Relaxed point defects in Ba2SnHfO6 (P4/mmm)

Each is one defect in a periodic cell, named by the atoms that it adds and removes. Nearby atoms may have rearranged, and its site needn't be the most stable one. Unless it was free, the lattice is the bulk crystal's, which may come from another functional.

One O vacancy (Ba20Hf10O59Sn10, charge +2), loosely relaxed in r2SCAN:
99
Lattice="-4.1606 -8.3212 0 -8.3212 4.1606 0 4.1606 0 -16.5726" pbc="T T T"
O -4.118 -4.157 -16.57
Ba -6.177 -2.025 -16.571
O -4.158 -0.04 -16.571
O 0.004 -6.303 -14.661
O -6.302 -4.163 -14.663
O 2.144 0.001 -14.667
O -4.162 2.142 -14.665
O -4.16 -6.239 -14.507
Sn -4.169 -4.156 -14.508
O -2.077 -4.17 -14.485
Sn -0.004 -4.169 -14.51
O -4.171 -2.082 -14.483
O 0.012 -2.077 -14.486
O -6.241 0.002 -14.504
Sn -4.156 0.009 -14.507
O -2.083 0.011 -14.484
Sn 0.01 -0.002 -14.514
Sn -8.321 -4.161 -14.344
O -4.227 -4.169 -12.462
O 0.009 -4.23 -12.463
Ba -2.081 -2.082 -12.463
O 0.072 0.012 -12.472
O -4.171 0.072 -12.462
Ba -2.109 -6.209 -12.419
O -8.321 -4.164 -12.379
Ba 2.054 -2.114 -12.42
Ba -6.211 -2.05 -12.418
Ba -2.05 2.055 -12.419
O -4.16 -6.24 -10.389
Hf -4.173 -4.155 -10.356
O -2.087 -4.163 -10.396
Hf -0.004 -4.173 -10.357
O -4.163 -2.074 -10.402
O 0.005 -2.089 -10.406
O -6.24 -0.001 -10.386
Hf -4.153 0.009 -10.356
O -2.073 0.002 -10.407
Hf 0.013 -0.007 -10.373
Hf -8.32 -4.159 -10.298
O -6.242 -4.156 -10.343
O -8.322 -2.083 -10.343
O 2.086 -0.003 -10.344
O -4.157 2.082 -10.332
Ba -6.241 -6.239 -8.286
Ba -2.083 -6.228 -8.288
O -8.312 -4.15 -8.252
O -4.161 -4.143 -8.286
Ba -6.237 -2.074 -8.271
Ba -2.083 -2.09 -8.3
O -8.32 -0.001 -8.285
O -4.159 -0.018 -8.285
O -0.01 -0.009 -8.319
Ba -6.238 2.068 -8.283
Hf 0 -0.002 -6.272
O -4.164 -6.243 -6.238
O -10.406 -4.157 -6.227
Hf -8.333 -4.154 -6.197
O -6.247 -4.163 -6.164
Hf -4.167 -4.169 -6.215
O -2.081 -4.16 -6.185
O -8.325 -2.071 -6.166
O -4.157 -2.086 -6.17
O 0.002 -2.078 -6.229
Hf -8.317 0.012 -6.213
O -6.234 0.002 -6.176
Hf -4.148 -0.006 -6.213
O -2.078 -0.004 -6.229
O -4.161 2.079 -6.183
Ba -6.271 -6.214 -4.152
Ba -2.109 -2.112 -4.154
Ba -10.374 -2.046 -4.152
O 0 0.002 -4.192
Ba -6.21 2.048 -4.153
O -8.393 -4.172 -4.098
O -4.149 -4.232 -4.109
Ba -6.239 -2.078 -4.109
O -4.092 0.008 -4.108
O -8.329 0.07 -4.107
Sn 0 0.001 -2.227
Sn -8.33 -4.158 -2.057
O -6.237 -4.17 -2.086
Sn -4.164 -4.17 -2.063
O -2.079 -4.162 -2.067
O -8.332 -2.083 -2.086
O -4.15 -2.079 -2.087
Sn -8.316 0.009 -2.061
O -6.244 0.009 -2.087
Sn -4.153 -0.005 -2.063
O -4.159 2.079 -2.064
O -4.158 -6.303 -1.908
O -10.465 -4.162 -1.904
O -2.019 0.002 -1.908
O -8.324 2.143 -1.908
Ba -6.292 -6.179 0
O -4.162 -4.121 0
Ba -6.241 -2.079 0.001
Ba -2.143 -2.135 -0.002
O -4.202 -0.003 -0.001
Ba -6.187 2.017 0

One O vacancy (Ba20Hf10O59Sn10, charge +1, atomic moments summing to 0.7 μB), relaxed in r2SCAN:
99
Lattice="-4.1606 -8.3212 0 -8.3212 4.1606 0 4.1606 0 -16.5726" pbc="T T T"
O 0 -6.257 -14.605
O -6.257 -4.159 -14.608
O 2.097 -0.001 -14.61
O -4.16 2.095 -14.605
O -4.16 -6.241 -14.503
Sn -4.158 -4.159 -14.506
O -2.078 -4.164 -14.482
Sn -0.002 -4.159 -14.506
O -4.165 -2.082 -14.479
O 0.005 -2.079 -14.48
O -6.241 0 -14.5
Sn -4.158 -0.002 -14.505
O -2.082 0.003 -14.482
Sn -0.002 -0.002 -14.507
Sn -8.322 -4.161 -14.448
O -4.198 -4.17 -12.451
O 0.008 -4.2 -12.451
Ba -2.08 -2.081 -12.452
O -4.169 0.04 -12.45
O 0.04 0.011 -12.454
Ba -2.092 -6.229 -12.437
O -8.322 -4.161 -12.435
Ba -6.23 -2.068 -12.438
Ba 2.069 -2.094 -12.439
Ba -2.068 2.069 -12.439
O -4.16 -6.24 -10.369
O -6.243 -4.159 -10.355
Hf -4.167 -4.158 -10.362
O -2.083 -4.162 -10.378
Hf -0.001 -4.167 -10.362
O -8.322 -2.083 -10.353
O -4.162 -2.077 -10.383
O 0.003 -2.084 -10.381
O -6.24 0 -10.37
Hf -4.157 0.004 -10.361
O -2.076 0.002 -10.382
Hf 0.007 -0.002 -10.367
O 2.084 -0.002 -10.353
Hf -8.321 -4.16 -10.34
O -4.158 2.083 -10.348
Ba -2.083 -6.235 -8.288
O -8.317 -4.153 -8.274
O -4.164 -4.151 -8.286
O 0.001 -4.161 -8.285
Ba -6.237 -2.076 -8.282
Ba -2.083 -2.085 -8.289
O -4.157 -0.01 -8.285
O -0.004 -0.007 -8.297
Ba -6.237 2.075 -8.284
Ba -2.08 2.08 -8.285
O -4.162 -6.243 -6.222
O -10.404 -4.158 -6.218
Hf -8.327 -4.159 -6.204
O -6.244 -4.163 -6.189
Hf -4.163 -4.165 -6.21
O -2.08 -4.161 -6.201
O -8.323 -2.076 -6.19
O -4.158 -2.083 -6.188
O 0.002 -2.078 -6.218
Hf -8.319 0.006 -6.208
O -6.237 0.002 -6.193
Hf -4.153 -0.002 -6.209
O -2.077 -0.002 -6.216
Hf 0.001 -0.001 -6.231
O -4.16 2.08 -6.202
Ba -6.252 -6.23 -4.132
O -8.36 -4.172 -4.117
O -4.151 -4.201 -4.121
Ba -10.389 -2.066 -4.131
Ba -6.241 -2.08 -4.12
Ba -2.091 -2.093 -4.133
O -8.328 0.039 -4.12
O -4.122 0.009 -4.12
O 0.001 0.001 -4.136
Ba -6.228 2.069 -4.134
Sn -8.318 -4.158 -2.065
O -6.238 -4.163 -2.089
Sn -4.162 -4.158 -2.067
O -2.079 -4.161 -2.071
O -8.326 -2.081 -2.091
O -4.155 -2.079 -2.092
Sn -8.318 -0.001 -2.065
O -6.242 0.003 -2.089
Sn -4.163 -0.002 -2.065
Sn 0.001 0 -2.123
O -4.16 2.08 -2.068
O -4.16 -6.256 -1.966
O -10.417 -4.16 -1.961
O -2.063 -0.002 -1.963
O -8.32 2.096 -1.966
Ba -6.29 -6.191 0
O -8.278 -4.153 0.001
O -4.165 -4.119 0
Ba -6.24 -2.08 0.001
Ba -2.131 -2.13 0.001
Ba -10.35 -2.03 0
O -8.316 -0.042 0.001
O -4.203 -0.007 0
Ba -6.191 2.03 0.002

One Ba vacancy (Ba19Hf10O60Sn10, charge -2), loosely relaxed in r2SCAN:
99
Lattice="-4.1606 -8.3212 0 -8.3212 4.1606 0 4.1606 0 -16.5726" pbc="T T T"
O -4.166 -6.242 -14.531
O 0.007 -6.238 -14.515
Sn -8.321 -4.157 -14.502
O -6.241 -4.158 -14.515
Sn -4.161 -4.162 -14.501
O -2.079 -4.16 -14.524
Sn 0.002 -4.16 -14.502
O -4.164 -2.082 -14.514
O 0.008 -2.079 -14.528
O -6.238 -0.004 -14.516
Sn -4.157 -0.002 -14.501
O -2.076 -0.007 -14.526
Sn 0.003 0.001 -14.509
O 2.08 0.007 -14.529
O -4.158 2.08 -14.526
O -8.329 -4.165 -12.454
O -4.153 -4.171 -12.454
O -0.003 -4.152 -12.453
O -4.151 0.007 -12.454
O 0.002 0 -12.458
Ba -2.082 -6.229 -12.426
Ba -6.237 -2.082 -12.409
Ba -2.078 -2.093 -12.421
Ba -6.226 2.083 -12.426
Ba -2.09 2.079 -12.424
O -4.139 -6.244 -10.381
O -6.236 -4.228 -10.445
O -2.08 -4.162 -10.398
O -8.389 -2.085 -10.444
O -4.091 -2.078 -10.442
O -0.017 -2.08 -10.383
O -2.078 0.021 -10.381
Hf 0.001 -0.002 -10.363
O 2.081 -0.021 -10.381
O -6.244 0.066 -10.445
O -4.159 2.079 -10.395
Hf 0.022 -4.194 -10.328
Hf -8.286 -4.139 -10.329
Hf -4.182 -4.129 -10.329
Hf -4.193 -0.024 -10.329
Ba -6.243 -6.216 -8.29
Ba -2.056 -6.233 -8.293
O -8.385 -4.239 -8.292
O -4.082 -4.224 -8.292
O -0.076 -4.097 -8.291
Ba -2.099 -2.088 -8.297
O 0.002 0 -8.292
O -4.094 0.079 -8.291
Ba -6.238 2.056 -8.292
Hf -8.286 -4.137 -6.254
Hf -4.182 -4.128 -6.255
Hf -8.297 -0.031 -6.255
Hf -4.193 -0.021 -6.253
O -4.139 -6.242 -6.202
O -10.401 -4.18 -6.203
O -2.079 -4.16 -6.186
O -0.02 -2.079 -6.202
O -2.078 0.019 -6.203
Hf 0.002 0.001 -6.221
O -4.161 2.081 -6.188
O -6.236 -4.226 -6.139
O -8.389 -2.083 -6.14
O -4.089 -2.076 -6.141
O -6.243 0.066 -6.138
Ba -6.251 -6.245 -4.162
Ba -2.081 -6.229 -4.159
Ba -6.239 -2.079 -4.175
Ba -2.075 -2.089 -4.157
Ba -6.228 2.082 -4.16
O -8.328 -4.168 -4.129
O -4.153 -4.169 -4.129
O -8.327 0.009 -4.129
O -4.149 0.006 -4.127
O 0.002 -0.002 -4.125
O -4.167 -6.243 -2.056
O -10.402 -4.154 -2.056
Sn -8.322 -4.16 -2.08
O -6.241 -4.158 -2.067
Sn -4.161 -4.163 -2.079
O -2.078 -4.161 -2.058
O -8.316 -2.079 -2.069
O -4.163 -2.083 -2.067
Sn -8.316 0.002 -2.079
O -6.238 -0.003 -2.069
Sn -4.157 -0.002 -2.079
O -2.077 -0.007 -2.053
Sn 0.001 -0.001 -2.072
O -8.313 2.082 -2.052
O -4.159 2.08 -2.056
Ba -6.24 -6.24 -0.004
O -12.477 -4.157 0
O -8.321 -4.155 -0.004
O -4.16 -4.161 -0.004
Ba -10.4 -2.079 -0.003
Ba -6.24 -2.081 -0.008
Ba -2.076 -2.082 -0.005
O -8.318 -0.006 -0.004
O -4.162 -0.003 -0.009
Ba -6.24 2.08 -0.005

One Hf vacancy (Ba20Hf9O60Sn10, charge -4), loosely relaxed in r2SCAN:
99
Lattice="-4.1606 -8.3212 0 -8.3212 4.1606 0 4.1606 0 -16.5726" pbc="T T T"
Ba -2.078 -2.077 -16.555
Ba -2.085 -6.228 -16.547
Ba -6.231 -2.07 -16.547
Ba 2.065 -2.085 -16.545
Ba -2.079 2.064 -16.545
O -4.162 -6.24 -14.576
O 0.001 -6.208 -14.589
Sn -8.322 -4.158 -14.572
O -6.211 -4.161 -14.588
O -2.068 -4.143 -14.555
O -4.147 -2.093 -14.556
O -0.017 -2.065 -14.552
O -6.242 0.001 -14.572
O -2.095 -0.016 -14.554
O 2.048 0.004 -14.587
O -4.163 2.051 -14.588
Sn -4.144 -4.177 -14.492
Sn 0.015 -4.139 -14.496
Sn -4.179 -0.018 -14.496
Sn -0.019 0.019 -14.496
O -8.322 -4.159 -12.622
O -4.113 -4.166 -12.468
O 0.003 -4.111 -12.469
O -4.167 -0.049 -12.469
O -0.051 0.008 -12.47
Ba -2.082 -2.08 -12.444
Ba -1.916 -6.396 -12.291
Ba -6.4 -2.24 -12.291
Ba -6.085 2.242 -12.294
Ba -2.248 2.236 -12.291
O -4.162 -6.241 -10.355
O -6.077 -4.156 -10.371
Hf -4.128 -4.181 -10.376
O -2.043 -4.12 -10.354
Hf 0.019 -4.125 -10.376
O -4.123 -2.12 -10.355
O -0.042 -2.04 -10.356
O -8.328 -1.913 -10.37
O -6.243 0.001 -10.357
Hf -4.183 -0.035 -10.377
O -2.121 -0.042 -10.355
Hf -0.038 0.021 -10.378
O 1.912 -0.003 -10.372
O -4.158 1.914 -10.37
Ba -1.912 -6.398 -8.478
Ba -6.412 -6.083 -8.479
Ba -6.402 -2.249 -8.479
Ba -6.083 2.251 -8.479
O -4.123 -4.167 -8.26
O 0.008 -4.12 -8.261
Ba -2.082 -2.08 -8.314
O -4.171 -0.042 -8.261
O -0.041 0.007 -8.263
O -8.322 -4.159 -8.093
Hf -8.323 -4.16 -6.172
Hf -4.147 -4.178 -6.24
O -2.07 -4.148 -6.163
O -4.15 -2.091 -6.159
O -0.013 -2.068 -6.163
Hf -8.304 0.017 -6.24
Hf -4.18 -0.015 -6.241
O -2.093 -0.01 -6.163
Hf -0.016 0.019 -6.244
O -4.162 -6.24 -6.142
O -10.422 -4.157 -6.131
O -6.224 -4.163 -6.128
O -8.32 -2.061 -6.127
O -6.242 0.001 -6.137
O -4.165 2.062 -6.131
Ba -2.083 -2.081 -4.157
Ba -6.243 -6.248 -4.147
Ba -2.08 -6.229 -4.147
O -8.328 -4.164 -4.054
O -4.143 -4.165 -4.107
Ba -6.232 -2.08 -4.146
O -8.325 0.019 -4.107
O -4.158 -0.01 -4.107
O -0.016 0.001 -4.111
Ba -6.252 2.079 -4.148
O -4.159 -6.241 -2.054
O -6.235 -4.163 -2.059
Sn -4.16 -4.16 -2.067
O -2.08 -4.159 -2.058
O -8.323 -2.077 -2.058
O -4.159 -2.078 -2.067
Sn -8.322 0.002 -2.066
O -6.245 0.003 -2.071
Sn -4.163 0.002 -2.067
O -2.082 0.003 -2.051
Sn -0.002 0.002 -2.077
O -10.41 -4.162 -2.042
Sn -8.323 -4.161 -2.041
O -8.327 2.084 -2.05
O -4.164 2.076 -2.049
O -8.298 -4.16 -0.007
O -4.156 -4.136 -0.015
O -8.321 -0.018 -0.014
O -4.188 -0.004 -0.015
O -0.007 0.003 -0.026

One Hf vacancy (Ba20Hf9O60Sn10, charge -3, atomic moments summing to 0.9 μB), loosely relaxed in r2SCAN:
99
Lattice="-4.1606 -8.3212 0 -8.3212 4.1606 0 4.1606 0 -16.5726" pbc="T T T"
Ba -2.083 -6.229 -16.554
Ba -6.232 -2.071 -16.554
Ba -2.078 -2.077 -16.564
Ba 2.066 -2.084 -16.553
Ba -2.081 2.065 -16.554
O -4.162 -6.24 -14.559
O 0.002 -6.208 -14.572
Sn -8.322 -4.158 -14.576
O -6.213 -4.164 -14.573
O -6.242 0.001 -14.554
O 2.05 0.006 -14.571
O -4.162 2.052 -14.57
Sn -4.145 -4.176 -14.494
O -2.069 -4.144 -14.538
Sn 0.016 -4.139 -14.499
O -4.145 -2.093 -14.542
O -0.018 -2.065 -14.539
Sn -4.18 -0.018 -14.498
O -2.094 -0.015 -14.538
Sn -0.018 0.019 -14.498
O -8.322 -4.159 -12.615
O -4.118 -4.166 -12.459
O -0.002 -4.113 -12.458
Ba -2.081 -2.08 -12.477
O -4.161 -0.047 -12.458
O -0.047 0.009 -12.461
Ba -1.934 -6.381 -12.337
Ba -6.386 -2.246 -12.331
Ba -6.099 2.247 -12.332
Ba -2.23 2.222 -12.335
O -4.161 -6.241 -10.353
O -6.093 -4.18 -10.373
Hf -4.126 -4.195 -10.37
O -2.044 -4.165 -10.36
Hf 0.006 -4.089 -10.372
O -4.127 -2.131 -10.356
O -0.037 -2.03 -10.357
O -8.274 -1.912 -10.369
Hf -4.169 -0.073 -10.372
O -6.242 0 -10.364
O -2.12 0.004 -10.362
Hf -0.037 0.033 -10.373
O 1.93 0.021 -10.373
O -4.21 1.912 -10.368
Ba -1.931 -6.38 -8.423
Ba -6.393 -6.1 -8.424
Ba -6.387 -2.247 -8.428
Ba -6.1 2.248 -8.43
O -4.132 -4.162 -8.269
O -0.003 -4.122 -8.274
Ba -2.08 -2.081 -8.273
O -4.16 -0.04 -8.273
O -0.034 0.003 -8.272
O -8.323 -4.159 -8.1
O -4.164 -6.24 -6.155
Hf -8.324 -4.159 -6.163
Hf -4.147 -4.178 -6.235
O -2.07 -4.146 -6.175
O -4.147 -2.091 -6.168
O -0.016 -2.067 -6.171
Hf -8.303 0.018 -6.237
O -6.243 0.001 -6.152
Hf -4.182 -0.015 -6.236
O -2.094 -0.013 -6.176
Hf -0.018 0.02 -6.24
O -10.42 -4.156 -6.143
O -6.227 -4.163 -6.138
O -8.321 -2.062 -6.137
O -4.166 2.065 -6.143
Ba -6.245 -6.248 -4.141
Ba -2.08 -6.23 -4.141
O -8.328 -4.165 -4.06
O -4.144 -4.166 -4.116
Ba -6.232 -2.08 -4.14
Ba -2.086 -2.08 -4.144
O -8.325 0.02 -4.116
O -4.159 -0.009 -4.117
O -0.015 0.001 -4.12
Ba -6.249 2.08 -4.14
O -4.16 -6.242 -2.062
O -6.235 -4.163 -2.065
Sn -4.16 -4.16 -2.069
O -2.08 -4.159 -2.064
O -8.323 -2.077 -2.065
O -4.159 -2.078 -2.073
Sn -8.322 0.002 -2.067
O -6.245 0.003 -2.078
Sn -4.163 0.001 -2.069
O -2.081 0.004 -2.059
Sn -0.002 0.001 -2.079
O -8.327 2.083 -2.057
O -4.163 2.075 -2.053
O -10.41 -4.161 -2.048
Sn -8.324 -4.162 -2.042
O -8.299 -4.161 -0.004
O -4.155 -4.137 -0.013
O -8.321 -0.018 -0.012
O -4.187 -0.004 -0.013
O -0.008 0.003 -0.026

One Sn vacancy (Ba20Hf10O60Sn9, charge -4), loosely relaxed in r2SCAN:
99
Lattice="-4.1606 -8.3212 0 -8.3212 4.1606 0 4.1606 0 -16.5726" pbc="T T T"
Ba -1.935 -6.395 -16.428
Ba -6.395 -2.226 -16.43
Ba 2.233 -1.932 -16.428
Ba -2.226 2.235 -16.429
O -4.162 -6.24 -14.492
O -0.022 -6.063 -14.504
Sn -4.101 -4.172 -14.509
O -6.065 -4.138 -14.506
O -2.088 -4.112 -14.496
Sn 0.012 -4.099 -14.507
O -4.111 -2.072 -14.499
O -0.051 -2.087 -14.499
Sn -4.172 -0.061 -14.507
O -6.24 0.001 -14.494
O -2.073 -0.048 -14.497
Sn -0.062 0.013 -14.509
O 1.902 -0.023 -14.504
O -4.138 1.903 -14.505
Ba -1.929 -6.398 -12.632
Ba -6.397 -2.23 -12.63
Ba -6.084 2.23 -12.628
Ba -2.233 2.24 -12.627
Ba -2.082 -2.082 -12.453
O -4.104 -4.145 -12.403
O -0.013 -4.101 -12.401
O -4.146 -0.058 -12.401
O -0.06 -0.014 -12.402
O -8.322 -4.158 -12.255
Hf -4.145 -4.179 -10.383
Hf 0.018 -4.144 -10.381
Hf -4.177 -0.016 -10.381
Hf -0.017 0.016 -10.384
O -4.16 -6.242 -10.294
Hf -8.322 -4.161 -10.328
O -6.224 -4.161 -10.283
O -2.068 -4.146 -10.292
O -8.32 -2.062 -10.284
O -4.146 -2.093 -10.289
O -0.016 -2.067 -10.291
O -6.24 -0.001 -10.292
O -2.092 -0.015 -10.291
O 2.062 0.004 -10.284
O -4.163 2.063 -10.284
Ba -2.078 -6.231 -8.312
O -4.152 -4.167 -8.263
Ba -6.235 -2.078 -8.308
Ba -2.081 -2.082 -8.306
O -8.318 0.009 -8.262
O -4.165 -0.005 -8.261
O -0.007 0.007 -8.261
Ba -6.25 2.076 -8.314
Ba -2.081 2.075 -8.315
O -8.323 -4.163 -8.212
O -4.159 -6.24 -6.198
O -10.405 -4.161 -6.19
Hf -8.321 -4.16 -6.187
O -6.236 -4.163 -6.199
Hf -4.159 -4.16 -6.211
O -2.079 -4.161 -6.209
O -8.322 -2.079 -6.198
O -4.161 -2.079 -6.211
O 0 -2.078 -6.2
Hf -8.322 0.001 -6.211
O -6.243 0.002 -6.207
Hf -4.163 0.001 -6.21
O -2.082 0.005 -6.199
Hf -0.001 0.002 -6.223
O -4.162 2.079 -6.198
O -0.003 0 -4.152
Ba -6.243 -6.231 -4.088
O -8.301 -4.169 -4.129
O -4.146 -4.141 -4.145
Ba -10.389 -2.076 -4.088
Ba -6.239 -2.081 -4.099
Ba -2.092 -2.082 -4.094
O -8.329 -0.016 -4.144
O -4.183 0.003 -4.144
Ba -6.239 2.069 -4.09
O -4.157 -6.21 -2.155
O -10.371 -4.164 -2.151
O -2.111 0.002 -2.154
O -8.324 2.049 -2.153
Sn -8.301 -4.176 -2.059
O -2.079 -4.159 -2.133
O -6.226 -4.145 -2.135
Sn -4.145 -4.141 -2.063
O -8.305 -2.093 -2.133
O -4.174 -2.068 -2.135
Sn -8.335 -0.02 -2.062
O -6.254 -0.015 -2.137
Sn -4.18 0.013 -2.063
Sn 0 0 -2.124
O -4.16 2.078 -2.132
O -0.002 0.001 -0.173
O -8.266 -4.148 -0.036
O -4.174 -4.112 -0.036
Ba -6.241 -2.08 -0.021
O -8.306 -0.049 -0.035
O -4.214 -0.015 -0.036

One Sn vacancy (Ba20Hf10O60Sn9, charge -3, atomic moments summing to 0.9 μB), loosely relaxed in r2SCAN:
99
Lattice="-4.1606 -8.3212 0 -8.3212 4.1606 0 4.1606 0 -16.5726" pbc="T T T"
Ba -1.948 -6.375 -16.478
Ba -6.38 -2.234 -16.467
Ba 2.222 -1.923 -16.467
Ba -2.216 2.215 -16.478
O -4.161 -6.24 -14.495
O 0.041 -6.063 -14.506
O -6.077 -4.169 -14.506
Sn -4.099 -4.177 -14.509
O -2.08 -4.141 -14.498
Sn 0 -4.082 -14.507
O -4.13 -2.088 -14.5
O -0.033 -2.072 -14.499
Sn -4.16 -0.078 -14.506
O -6.24 0 -14.498
O -2.082 -0.019 -14.498
Sn -0.065 0.017 -14.508
O 1.913 0.006 -14.507
O -4.202 1.904 -14.507
Ba -1.938 -6.386 -12.575
Ba -6.387 -2.25 -12.578
Ba -6.095 2.246 -12.58
Ba -2.22 2.227 -12.571
O -4.105 -4.15 -12.412
O -0.009 -4.107 -12.414
Ba -2.081 -2.083 -12.431
O -4.15 -0.054 -12.414
O -0.059 -0.01 -12.41
O -8.321 -4.161 -12.267
Hf -4.145 -4.179 -10.38
Hf 0.018 -4.146 -10.378
Hf -4.177 -0.016 -10.378
Hf -0.016 0.015 -10.38
O -4.161 -6.243 -10.309
Hf -8.321 -4.161 -10.324
O -6.224 -4.166 -10.291
O -2.068 -4.149 -10.307
O -8.318 -2.065 -10.298
O -4.145 -2.092 -10.304
O -0.015 -2.07 -10.307
O -6.24 -0.001 -10.31
O -2.092 -0.013 -10.307
O 2.063 0.003 -10.293
O -4.166 2.063 -10.297
Ba -2.075 -6.233 -8.304
O -4.149 -4.166 -8.268
Ba -6.238 -2.079 -8.304
Ba -2.078 -2.08 -8.301
O -8.317 0.008 -8.268
O -4.167 -0.006 -8.268
O -0.009 0.007 -8.266
Ba -6.249 2.078 -8.304
Ba -2.083 2.074 -8.306
O -8.322 -4.164 -8.22
O -4.16 -6.24 -6.201
O -10.405 -4.16 -6.19
Hf -8.322 -4.159 -6.189
O -6.236 -4.161 -6.2
Hf -4.16 -4.161 -6.21
O -2.079 -4.16 -6.211
O -8.321 -2.078 -6.199
O -4.16 -2.079 -6.213
O 0 -2.078 -6.202
Hf -8.321 0.001 -6.211
O -6.243 0.002 -6.208
Hf -4.162 0.003 -6.211
O -2.082 0.004 -6.201
Hf 0 0.001 -6.224
O -4.162 2.079 -6.197
O -0.004 0 -4.15
Ba -6.243 -6.23 -4.096
O -8.3 -4.167 -4.129
O -4.146 -4.141 -4.142
Ba -10.39 -2.075 -4.098
Ba -6.239 -2.08 -4.107
Ba -2.091 -2.082 -4.1
O -8.33 -0.014 -4.142
O -4.183 0.003 -4.143
Ba -6.24 2.069 -4.095
O -4.156 -6.212 -2.137
O -10.373 -4.164 -2.139
Sn -8.303 -4.175 -2.062
O -2.079 -4.16 -2.115
O -6.226 -4.146 -2.119
Sn -4.144 -4.142 -2.063
O -8.306 -2.091 -2.118
O -4.175 -2.069 -2.12
Sn -8.335 -0.017 -2.062
O -6.254 -0.013 -2.121
Sn -4.18 0.013 -2.065
O -2.11 0.005 -2.141
Sn 0 0 -2.127
O -8.325 2.052 -2.135
O -4.159 2.079 -2.115
O -0.002 0.001 -0.166
O -8.271 -4.152 -0.03
O -4.171 -4.113 -0.025
Ba -6.242 -2.079 -0.036
O -8.31 -0.047 -0.024
O -4.212 -0.011 -0.03

One interstitial O atom (Ba20Hf10O61Sn10, charge -2), loosely relaxed in r2SCAN:
101
Lattice="-4.1606 -8.3212 0 -8.3212 4.1606 0 4.1606 0 -16.5726" pbc="T T T"
O -2.064 -4.15 -14.652
O -4.165 -6.257 -14.556
O 0.004 -6.224 -14.559
O -6.241 -4.158 -14.586
Sn -0.007 -4.146 -14.55
O -4.179 -2.07 -14.568
O -6.241 0.044 -14.59
Sn -4.161 0.001 -14.555
O -2.081 -0.045 -14.584
O 2.064 -0.012 -14.649
O -4.143 2.072 -14.561
Sn -8.326 -4.154 -14.508
Sn -4.157 -4.166 -14.507
O 0 -2.081 -14.546
Sn 0.006 -0.016 -14.548
Ba -6.248 -1.928 -12.573
Ba -2.075 1.932 -12.571
O -8.599 -4.159 -12.502
O -3.882 -4.155 -12.502
O -0.012 -4.15 -12.487
O -4.161 -0.001 -12.485
O 0.015 -0.009 -12.486
Ba -2.082 -6.237 -12.408
Ba -2.104 -2.137 -12.44
Ba 2.103 -2.026 -12.438
O -6.24 -4.159 -11.533
O -4.274 -6.242 -10.391
Hf -8.003 -4.155 -10.396
Hf -4.477 -4.164 -10.398
O -2.059 -4.18 -10.38
Hf -0.03 -4.157 -10.388
O -8.208 -2.076 -10.388
O -4.262 -2.085 -10.385
O 0 -2.078 -10.384
O -2.089 -0.093 -10.392
Hf -4.157 0 -10.384
Hf 0.036 0.001 -10.383
O 2.065 0.021 -10.383
O -6.226 0.095 -10.386
O -4.058 2.086 -10.385
O -6.24 -4.159 -9.279
Ba -2.088 -6.244 -8.387
Ba -2.111 -2.133 -8.359
Ba -6.216 2.143 -8.357
O -8.556 -4.159 -8.26
O -3.928 -4.16 -8.262
O -0.012 -4.157 -8.289
O -4.162 0.003 -8.29
O 0.01 -0.004 -8.288
Ba -6.247 -1.944 -8.219
Ba -2.069 1.939 -8.216
Hf -8.327 -4.151 -6.27
Hf -4.158 -4.168 -6.273
O -4.165 -6.251 -6.191
O -6.243 -4.159 -6.201
O -8.317 -2.066 -6.197
O -4.173 -2.073 -6.196
O -0.001 -2.078 -6.21
Hf -8.335 0.017 -6.214
O -6.239 0.029 -6.169
Hf -4.16 0.002 -6.2
O -2.083 -0.027 -6.168
Hf 0.01 -0.012 -6.214
O -4.152 2.077 -6.194
O -10.418 -4.173 -6.119
O -2.067 -4.145 -6.124
Ba -2.078 -6.24 -4.151
Ba -6.236 -6.224 -4.14
O -8.312 -4.157 -4.131
O -4.172 -4.161 -4.134
Ba -6.246 -2.097 -4.139
Ba -2.091 -2.086 -4.139
O -8.304 0.01 -4.132
O -4.155 0.002 -4.129
O -0.019 -0.01 -4.128
Ba -6.231 2.091 -4.137
O -4.162 -6.243 -2.089
O -10.405 -4.159 -2.09
Sn -8.323 -4.16 -2.084
O -6.24 -4.161 -2.076
Sn -4.153 -4.16 -2.092
O -2.072 -4.163 -2.103
O -8.319 -2.079 -2.08
O -4.159 -2.078 -2.091
Sn -8.316 0.003 -2.088
O -6.241 0.001 -2.097
Sn -4.164 0.001 -2.082
O -2.085 0.005 -2.071
Sn -0.006 0.001 -2.079
O -8.322 2.083 -2.079
O -4.162 2.08 -2.088
Ba -6.24 -6.238 -0.013
O -12.469 -4.155 -0.021
O -8.336 -4.169 -0.023
O -4.131 -4.156 -0.044
Ba -10.407 -2.094 -0.028
Ba -6.247 -2.085 -0.024
Ba -2.076 -2.078 -0.024
O -8.319 0.004 -0.038
O -4.192 -0.002 -0.037
Ba -6.239 2.097 -0.023
